Relaxed structures from a DFT study of one Fe atom on free-standing monolayer h-BN with a single B vacancy

They can include metastable forms and reference structures, such as a clean host or a free molecule. Learned potentials proposed many of the starting structures, and made any amorphous part.

A slab (B35FeN36, net moment 3 μB), relaxed in r2SCAN+rVV10:
72
Lattice="14.9964 0 0 -7.4982 12.9873 0 0 0 14" pbc="T T F"
N -1.252 7.937 6.112
N 1.248 7.937 6.111
B -0.002 8.658 6.104
N -0.002 10.102 6.109
B 7.496 0.003 6.194
N 7.496 1.445 6.229
N -2.504 5.775 6.195
N -0.002 5.775 6.2
N 2.5 5.775 6.195
N 4.998 5.771 6.232
N 9.994 5.771 6.232
B -1.253 6.494 6.161
B 1.249 6.494 6.161
B 3.749 6.493 6.197
B 11.244 6.493 6.197
N -3.75 7.933 6.193
N 3.746 7.933 6.192
B -2.502 8.657 6.159
B 2.498 8.657 6.157
N -2.499 10.1 6.196
N 2.496 10.1 6.193
B -1.251 10.824 6.157
B 1.247 10.824 6.155
N -1.248 12.267 6.191
N 1.244 12.267 6.189
B 5.009 0.001 6.314
B 9.984 0.001 6.311
N 4.996 1.444 6.346
N 9.997 1.444 6.343
B 6.245 2.166 6.27
B 8.748 2.166 6.269
N 3.748 3.606 6.348
N 6.247 3.608 6.264
N 8.746 3.608 6.263
N 11.245 3.606 6.346
B 2.505 4.339 6.318
B 4.997 4.327 6.272
B 7.496 4.329 6.254
B 9.996 4.327 6.271
B 12.488 4.339 6.316
N 7.496 5.772 6.264
B 6.248 6.495 6.271
B 8.744 6.495 6.271
N 6.248 7.937 6.345
N 8.744 7.937 6.346
B 4.992 8.647 6.313
B 10.001 8.647 6.315
N -1.263 3.634 6.442
N 1.26 3.634 6.443
B -0.002 4.341 6.365
N -4.984 10.078 6.44
N 4.981 10.079 6.437
B -3.741 10.817 6.362
B 3.737 10.817 6.358
N -3.723 12.263 6.44
N 3.719 12.263 6.437
B 3.743 2.162 6.461
B 11.25 2.162 6.458
B 7.496 8.663 6.459
N 2.504 1.447 6.713
N 12.489 1.446 6.711
N 7.496 10.095 6.711
B -1.266 2.226 6.768
B 1.262 2.226 6.769
B -6.204 10.78 6.768
B 6.2 10.78 6.767
B -4.94 12.969 6.769
B 4.936 12.968 6.767
N -0.002 1.661 7.134
N -6.061 12.157 7.135
N 6.056 12.156 7.136
Fe 14.994 0 7.896
